Relaxed structures from a DFT study of SiMe3(NHSiMe3) adsorbed on bare α-quartz SiO2(0001), closed by siloxane bridges

They can include metastable forms and reference structures, such as a clean host or a free molecule. Learned potentials proposed many of the starting structures, and made any amorphous part.

A slab (C6H33NO77Si37), relaxed in r2SCAN+rVV10 with the first 56 atoms held:
154
Lattice="12.8783 0 0 -6.4392 11.153 0 0 0 32" pbc="T T F"
O 4.898 0.035 5
H 0.004 0.703 5.009
O 0.299 1.628 5
H 8.283 2.296 5.009
O 8.578 3.221 5
H 3.683 3.89 5.009
O 3.978 4.815 5
H -0.916 5.483 5.009
O -0.621 6.408 5
H 7.363 7.076 5.009
O 7.658 8.001 5
H 2.764 8.669 5.009
O 3.058 9.595 5
H -1.836 10.263 5.009
H 6.634 0.006 5.192
H 2.035 1.599 5.192
H 10.314 3.192 5.192
H 5.714 4.786 5.192
H 1.115 6.379 5.192
H -3.485 7.972 5.192
H 4.794 9.565 5.192
O 7.541 0.274 5.441
O 2.942 1.867 5.441
O -1.658 3.46 5.441
O 6.621 5.053 5.441
O 2.022 6.647 5.441
O -2.578 8.24 5.441
O 5.701 9.833 5.441
Si 4.106 0.968 6.098
Si -0.493 2.562 6.098
Si 7.786 4.155 6.098
Si 3.187 5.748 6.098
Si -1.413 7.341 6.098
Si 6.866 8.935 6.098
Si 2.267 10.528 6.098
O 9.677 0.513 6.697
O 5.077 2.107 6.697
O 0.478 3.7 6.697
O 8.757 5.293 6.697
O 4.157 6.887 6.697
O -0.442 8.48 6.697
O -5.042 10.073 6.697
O -0.869 1.538 7.291
O 7.41 3.131 7.291
O 2.81 4.724 7.291
O -1.789 6.317 7.291
O 6.49 7.911 7.291
O 1.891 9.504 7.291
O -2.709 11.097 7.291
Si 10.744 0.739 7.89
Si 6.144 2.333 7.89
Si 1.545 3.926 7.89
Si -3.054 5.519 7.89
Si 5.224 7.113 7.89
Si 0.625 8.706 7.89
Si -3.974 10.299 7.89
O 6.549 0.882 8.457
O 1.942 2.473 8.457
O 10.225 4.068 8.46
O 5.624 5.66 8.454
O 1.02 7.253 8.459
O -3.57 8.846 8.451
O 4.703 10.44 8.458
O 10.154 1.575 9.133
O 5.548 3.166 9.131
O 0.96 4.763 9.136
O -3.65 6.354 9.131
O 4.635 7.948 9.135
O 0.036 9.543 9.134
O -4.564 11.132 9.135
Si 1.861 1.48 9.718
Si 10.143 3.074 9.721
Si 5.54 4.666 9.714
Si 0.943 6.263 9.723
Si -3.658 7.855 9.713
Si 4.621 9.448 9.72
Si 0.025 11.043 9.718
O 5.15 0 10.665
O 7.706 0.242 10.692
O 0.549 1.582 10.668
O 3.105 1.837 10.688
O 8.832 3.178 10.672
O -1.49 3.427 10.691
O 4.228 4.774 10.663
O 6.785 5.012 10.683
O -0.364 6.363 10.68
O 2.185 6.63 10.691
O 7.907 7.973 10.659
O -2.412 8.201 10.682
O 3.31 9.552 10.672
O 5.863 9.805 10.691
Si 7.831 0.319 12.307
Si 0.508 1.429 12.293
Si 3.234 1.911 12.303
Si 8.789 3.026 12.297
Si -1.364 3.501 12.306
Si 4.19 4.62 12.288
Si 6.914 5.096 12.298
Si -0.408 6.207 12.306
Si 2.315 6.695 12.306
Si 7.867 7.81 12.283
Si -2.286 8.283 12.297
Si 3.268 9.402 12.297
Si 5.992 9.877 12.306
Si -1.332 10.994 12.289
O 8.862 1.475 12.712
O 4.265 3.068 12.704
O -0.329 4.654 12.71
O 7.947 6.256 12.681
O 3.344 7.851 12.716
O -1.251 9.44 12.691
O -5.852 11.031 12.71
O 2.843 5.277 12.843
O 3.76 0.494 12.852
O 6.376 0.597 12.936
O -0.838 2.084 12.856
O 1.779 2.189 12.931
O 7.443 3.684 12.857
O 10.062 3.782 12.936
O 5.46 5.38 12.928
O -1.756 6.87 12.855
O 6.521 8.46 12.853
O -3.739 8.564 12.927
O 1.92 10.056 12.859
O 4.539 10.159 12.938
O 0.863 6.965 12.951
H 1.487 4.065 14.74
H -3.297 5.846 14.653
H -1.512 8.602 15.184
H -1.323 2.967 15.636
C 9.428 5.812 15.731
H 0.093 6.568 15.733
C 1.743 4.197 15.791
H 2.447 5.031 15.863
H 9.356 4.76 16.019
H 8.465 6.282 15.954
H 2.269 3.297 16.123
H -2.961 8.933 16.132
C -1.971 8.472 16.166
N -0.519 5.964 16.265
Si -2.06 6.665 16.645
C -0.985 3.089 16.668
Si 0.227 4.505 16.834
H -1.366 9.034 16.882
H -0.528 2.147 16.984
H -1.872 3.241 17.29
C -2.418 6.512 18.476
C 0.748 4.629 18.628
H -3.373 6.986 18.719
H -2.49 5.468 18.789
H 1.446 5.458 18.773
H 1.248 3.713 18.954
H -1.643 6.988 19.08
H -0.102 4.796 19.291

A slab (C6H33NO77Si37), relaxed in r2SCAN+rVV10 with the first 56 atoms held:
154
Lattice="12.8783 0 0 -6.4392 11.153 0 0 0 32" pbc="T T F"
O 4.898 0.035 5
H 0.004 0.703 5.009
O 0.299 1.628 5
H 8.283 2.296 5.009
O 8.578 3.221 5
H 3.683 3.89 5.009
O 3.978 4.815 5
H -0.916 5.483 5.009
O -0.621 6.408 5
H 7.363 7.076 5.009
O 7.658 8.001 5
H 2.764 8.669 5.009
O 3.058 9.595 5
H -1.836 10.263 5.009
H 6.634 0.006 5.192
H 2.035 1.599 5.192
H 10.314 3.192 5.192
H 5.714 4.786 5.192
H 1.115 6.379 5.192
H -3.485 7.972 5.192
H 4.794 9.565 5.192
O 7.541 0.274 5.441
O 2.942 1.867 5.441
O -1.658 3.46 5.441
O 6.621 5.053 5.441
O 2.022 6.647 5.441
O -2.578 8.24 5.441
O 5.701 9.833 5.441
Si 4.106 0.968 6.098
Si -0.493 2.562 6.098
Si 7.786 4.155 6.098
Si 3.187 5.748 6.098
Si -1.413 7.341 6.098
Si 6.866 8.935 6.098
Si 2.267 10.528 6.098
O 9.677 0.513 6.697
O 5.077 2.107 6.697
O 0.478 3.7 6.697
O 8.757 5.293 6.697
O 4.157 6.887 6.697
O -0.442 8.48 6.697
O -5.042 10.073 6.697
O -0.869 1.538 7.291
O 7.41 3.131 7.291
O 2.81 4.724 7.291
O -1.789 6.317 7.291
O 6.49 7.911 7.291
O 1.891 9.504 7.291
O -2.709 11.097 7.291
Si 10.744 0.739 7.89
Si 6.144 2.333 7.89
Si 1.545 3.926 7.89
Si -3.054 5.519 7.89
Si 5.224 7.113 7.89
Si 0.625 8.706 7.89
Si -3.974 10.299 7.89
O 6.544 0.88 8.455
O 1.942 2.472 8.454
O 10.229 4.067 8.453
O 5.624 5.66 8.456
O 1.026 7.254 8.459
O -3.575 8.846 8.456
O 4.704 10.44 8.458
O 10.154 1.575 9.134
O 5.554 3.168 9.134
O 0.958 4.761 9.136
O -3.644 6.352 9.134
O 4.632 7.947 9.133
O 0.029 9.539 9.131
O -4.564 11.134 9.135
Si 1.861 1.482 9.717
Si 10.143 3.076 9.716
Si 5.542 4.669 9.719
Si 0.945 6.262 9.72
Si -3.657 7.853 9.718
Si 4.622 9.447 9.719
Si 0.02 11.039 9.715
O 7.704 0.233 10.684
O 0.55 1.587 10.669
O 3.106 1.843 10.684
O 8.83 3.191 10.662
O -1.491 3.429 10.688
O 4.229 4.777 10.668
O 6.784 5.025 10.69
O -0.368 6.364 10.671
O 2.187 6.619 10.692
O 7.909 7.957 10.666
O -2.411 8.207 10.686
O 3.311 9.552 10.671
O 5.867 9.799 10.688
O -1.292 11.148 10.664
Si 7.833 0.318 12.298
Si 0.51 1.432 12.295
Si 3.235 1.917 12.298
Si 8.787 3.03 12.287
Si -1.367 3.505 12.302
Si 4.189 4.624 12.294
Si 6.912 5.099 12.305
Si -0.411 6.213 12.295
Si 2.313 6.693 12.308
Si 7.868 7.804 12.292
Si -2.285 8.285 12.301
Si 3.27 9.4 12.296
Si 5.997 9.876 12.303
Si -1.33 10.995 12.289
O 8.866 1.476 12.684
O 4.267 3.071 12.704
O -0.336 4.661 12.712
O 7.946 6.253 12.708
O 3.344 7.85 12.713
O -1.255 9.443 12.704
O -5.848 11.032 12.699
O 3.762 0.5 12.845
O 6.38 0.6 12.93
O -0.836 2.091 12.856
O 1.781 2.195 12.93
O 7.44 3.681 12.852
O 10.058 3.785 12.932
O 2.841 5.276 12.857
O 5.459 5.381 12.935
O -1.758 6.87 12.855
O 0.859 6.971 12.938
O 6.522 8.46 12.855
O -3.74 8.565 12.926
O 1.925 10.059 12.859
O 4.543 10.16 12.932
H 10.473 0.92 14.681
H -4.07 10.583 14.679
H 2.795 2.656 15.283
H 5.584 9.524 15.625
C 10.313 1.198 15.723
H 0.204 2.129 15.829
H 10.258 2.29 15.774
C -3.96 10.445 15.754
H 9.34 0.808 16.032
H -4.55 9.568 16.034
H -2.91 10.212 15.957
N 0.294 1.234 16.293
H 4.071 2.011 16.318
C 3.011 2.273 16.283
C 5.347 9.823 16.648
Si 1.927 0.806 16.701
Si 11.674 0.531 16.812
H 4.4 9.354 16.924
H 2.848 3.092 16.987
H 6.117 9.404 17.302
C 2.076 0.413 18.525
C 11.271 0.941 18.595
H 11.2 2.021 18.743
H 3.108 0.155 18.777
H -4.984 10.712 18.808
H 10.314 0.503 18.89
H 1.779 1.26 19.147
H 12.033 0.564 19.28

A slab (C6H33NO77Si37), relaxed in r2SCAN+rVV10 with the first 56 atoms held:
154
Lattice="12.8783 0 0 -6.4392 11.153 0 0 0 32" pbc="T T F"
O 4.898 0.035 5
H 0.004 0.703 5.009
O 0.299 1.628 5
H 8.283 2.296 5.009
O 8.578 3.221 5
H 3.683 3.89 5.009
O 3.978 4.815 5
H -0.916 5.483 5.009
O -0.621 6.408 5
H 7.363 7.076 5.009
O 7.658 8.001 5
H 2.764 8.669 5.009
O 3.058 9.595 5
H -1.836 10.263 5.009
H 6.634 0.006 5.192
H 2.035 1.599 5.192
H 10.314 3.192 5.192
H 5.714 4.786 5.192
H 1.115 6.379 5.192
H -3.485 7.972 5.192
H 4.794 9.565 5.192
O 7.541 0.274 5.441
O 2.942 1.867 5.441
O -1.658 3.46 5.441
O 6.621 5.053 5.441
O 2.022 6.647 5.441
O -2.578 8.24 5.441
O 5.701 9.833 5.441
Si 4.106 0.968 6.098
Si -0.493 2.562 6.098
Si 7.786 4.155 6.098
Si 3.187 5.748 6.098
Si -1.413 7.341 6.098
Si 6.866 8.935 6.098
Si 2.267 10.528 6.098
O 9.677 0.513 6.697
O 5.077 2.107 6.697
O 0.478 3.7 6.697
O 8.757 5.293 6.697
O 4.157 6.887 6.697
O -0.442 8.48 6.697
O -5.042 10.073 6.697
O -0.869 1.538 7.291
O 7.41 3.131 7.291
O 2.81 4.724 7.291
O -1.789 6.317 7.291
O 6.49 7.911 7.291
O 1.891 9.504 7.291
O -2.709 11.097 7.291
Si 10.744 0.739 7.89
Si 6.144 2.333 7.89
Si 1.545 3.926 7.89
Si -3.054 5.519 7.89
Si 5.224 7.113 7.89
Si 0.625 8.706 7.89
Si -3.974 10.299 7.89
O 6.543 0.88 8.455
O 1.942 2.472 8.456
O 10.223 4.067 8.459
O 5.62 5.659 8.456
O 1.025 7.253 8.457
O -3.566 8.849 8.457
O 4.706 10.44 8.456
O 10.152 1.573 9.133
O 5.546 3.165 9.131
O 0.955 4.761 9.134
O -3.643 6.357 9.134
O 4.637 7.948 9.135
O 0.038 9.541 9.135
O -4.565 11.133 9.134
Si 1.861 1.481 9.718
Si 10.141 3.073 9.719
Si 5.534 4.665 9.716
Si 0.942 6.261 9.718
Si -3.654 7.858 9.719
Si 4.622 9.449 9.718
Si 0.023 11.042 9.717
O 7.703 0.253 10.688
O 0.551 1.582 10.671
O 3.105 1.841 10.686
O 8.83 3.178 10.671
O -1.492 3.424 10.688
O 4.223 4.772 10.668
O 6.78 5.011 10.683
O -0.373 6.365 10.665
O 2.184 6.616 10.69
O 7.907 7.977 10.661
O -2.418 8.208 10.701
O 3.309 9.553 10.666
O 5.863 9.808 10.691
O -1.29 11.141 10.667
Si 7.828 0.322 12.303
Si 0.509 1.43 12.296
Si 3.231 1.913 12.302
Si 8.787 3.027 12.296
Si -1.364 3.501 12.303
Si 4.185 4.62 12.293
Si 6.909 5.095 12.297
Si -0.414 6.209 12.29
Si 2.31 6.691 12.306
Si 7.861 7.81 12.284
Si -2.292 8.278 12.318
Si 3.264 9.399 12.291
Si 5.987 9.879 12.306
Si -1.335 10.989 12.291
O 8.859 1.476 12.714
O 4.264 3.068 12.707
O -0.332 4.657 12.703
O 7.942 6.256 12.677
O 3.34 7.849 12.708
O -1.263 9.439 12.714
O -5.856 11.032 12.714
O 3.754 0.492 12.844
O 1.916 10.056 12.843
O 6.373 0.595 12.935
O -0.839 2.085 12.857
O 1.779 2.19 12.935
O 7.442 3.685 12.857
O 10.061 3.783 12.933
O 2.839 5.276 12.857
O 5.458 5.379 12.93
O -1.764 6.857 12.854
O 0.854 6.969 12.931
O 6.515 8.461 12.853
O -3.748 8.557 12.947
O 4.533 10.159 12.935
H 9.423 5.663 14.678
H 0.396 9.011 14.697
H -2.146 10.974 15.289
H -0.436 5.63 15.511
C 9.133 5.671 15.729
H 8.191 6.22 15.818
H -3.033 8.474 15.802
C 0.558 8.983 15.774
H 8.94 4.639 16.032
H 0.989 8.008 16.015
H 1.303 9.745 16.022
N -2.239 8.097 16.302
C -1.736 10.951 16.302
H 5.462 0.581 16.365
C -0.785 5.552 16.543
Si -1.031 9.27 16.717
H -0.881 4.49 16.786
Si -2.414 6.441 16.787
H 3.893 0.063 16.986
H -0.001 5.96 17.187
C -0.623 9.178 18.541
C -2.908 6.277 18.585
H -3.86 6.779 18.777
H -0.19 8.211 18.809
H 0.111 9.944 18.809
H 9.853 5.226 18.864
H -1.509 9.329 19.162
H -2.165 6.715 19.254

A slab (C6H33NO77Si37), relaxed in r2SCAN+rVV10 with the first 56 atoms held:
154
Lattice="12.8783 0 0 -6.4392 11.153 0 0 0 32" pbc="T T F"
O 4.898 0.035 5
H 0.004 0.703 5.009
O 0.299 1.628 5
H 8.283 2.296 5.009
O 8.578 3.221 5
H 3.683 3.89 5.009
O 3.978 4.815 5
H -0.916 5.483 5.009
O -0.621 6.408 5
H 7.363 7.076 5.009
O 7.658 8.001 5
H 2.764 8.669 5.009
O 3.058 9.595 5
H -1.836 10.263 5.009
H 6.634 0.006 5.192
H 2.035 1.599 5.192
H 10.314 3.192 5.192
H 5.714 4.786 5.192
H 1.115 6.379 5.192
H -3.485 7.972 5.192
H 4.794 9.565 5.192
O 7.541 0.274 5.441
O 2.942 1.867 5.441
O -1.658 3.46 5.441
O 6.621 5.053 5.441
O 2.022 6.647 5.441
O -2.578 8.24 5.441
O 5.701 9.833 5.441
Si 4.106 0.968 6.098
Si -0.493 2.562 6.098
Si 7.786 4.155 6.098
Si 3.187 5.748 6.098
Si -1.413 7.341 6.098
Si 6.866 8.935 6.098
Si 2.267 10.528 6.098
O 9.677 0.513 6.697
O 5.077 2.107 6.697
O 0.478 3.7 6.697
O 8.757 5.293 6.697
O 4.157 6.887 6.697
O -0.442 8.48 6.697
O -5.042 10.073 6.697
O -0.869 1.538 7.291
O 7.41 3.131 7.291
O 2.81 4.724 7.291
O -1.789 6.317 7.291
O 6.49 7.911 7.291
O 1.891 9.504 7.291
O -2.709 11.097 7.291
Si 10.744 0.739 7.89
Si 6.144 2.333 7.89
Si 1.545 3.926 7.89
Si -3.054 5.519 7.89
Si 5.224 7.113 7.89
Si 0.625 8.706 7.89
Si -3.974 10.299 7.89
O 6.544 0.88 8.456
O 1.947 2.474 8.459
O 10.224 4.066 8.456
O 5.622 5.661 8.458
O 1.025 7.253 8.454
O -3.577 8.845 8.454
O 4.711 10.44 8.452
O 10.153 1.572 9.134
O 5.553 3.168 9.134
O 0.948 4.759 9.131
O -3.644 6.354 9.134
O 4.634 7.949 9.134
O 0.036 9.541 9.135
O -4.561 11.135 9.135
Si 1.865 1.482 9.72
Si 10.141 3.073 9.718
Si 5.541 4.667 9.719
Si 0.939 6.259 9.714
Si -3.659 7.854 9.717
Si 4.624 9.45 9.715
Si 0.022 11.042 9.718
O 7.704 0.246 10.689
O 0.553 1.585 10.67
O 3.107 1.839 10.692
O 8.828 3.178 10.667
O -1.492 3.427 10.687
O 4.231 4.771 10.671
O 6.786 5.021 10.688
O -0.372 6.368 10.664
O 2.184 6.605 10.683
O 7.91 7.96 10.67
O -2.413 8.215 10.683
O 3.31 9.566 10.661
O 5.868 9.803 10.686
O -1.29 11.15 10.668
Si 7.832 0.319 12.304
Si 0.509 1.434 12.295
Si 3.233 1.913 12.308
Si 8.787 3.025 12.292
Si -1.366 3.505 12.302
Si 4.189 4.621 12.297
Si 6.915 5.098 12.303
Si -0.411 6.214 12.289
Si 2.313 6.69 12.297
Si 7.869 7.806 12.295
Si -2.284 8.289 12.297
Si 3.267 9.404 12.285
Si 5.992 9.879 12.301
Si -1.331 10.996 12.293
O 8.864 1.474 12.708
O 4.264 3.07 12.713
O -0.335 4.663 12.704
O 7.949 6.253 12.701
O 3.347 7.849 12.681
O -1.252 9.443 12.703
O -5.855 11.035 12.711
O -1.758 6.872 12.846
O 3.761 0.495 12.856
O 6.378 0.601 12.935
O -0.838 2.09 12.855
O 1.779 2.191 12.938
O 7.441 3.681 12.855
O 10.058 3.785 12.928
O 2.845 5.28 12.859
O 5.462 5.381 12.933
O 0.86 6.973 12.929
O 6.523 8.465 12.854
O -3.738 8.568 12.93
O 1.92 10.055 12.852
O 4.538 10.159 12.93
H -3.174 5.795 14.695
H 4.937 7.39 14.682
H -2.688 9.007 15.265
H 6.431 4.817 15.621
C 4.792 7.686 15.721
C -3.082 5.662 15.773
H 7.576 8.534 15.806
H 4.777 8.78 15.759
H -2.043 5.401 15.992
H 3.806 7.336 16.039
H 9.177 4.806 16.053
N 7.65 7.655 16.3
H -1.437 8.367 16.332
C -2.493 8.641 16.275
C 6.201 5.121 16.646
Si -3.604 7.197 16.705
Si 6.134 6.984 16.811
H 5.241 4.677 16.919
H -2.657 9.475 16.962
H 6.958 4.681 17.3
C -3.464 6.822 18.534
C 5.742 7.399 18.595
H 5.699 8.48 18.747
H 8.791 5.972 18.822
H -2.433 6.569 18.795
H 4.775 6.984 18.891
H -3.764 7.678 19.142
H 6.495 7.001 19.278
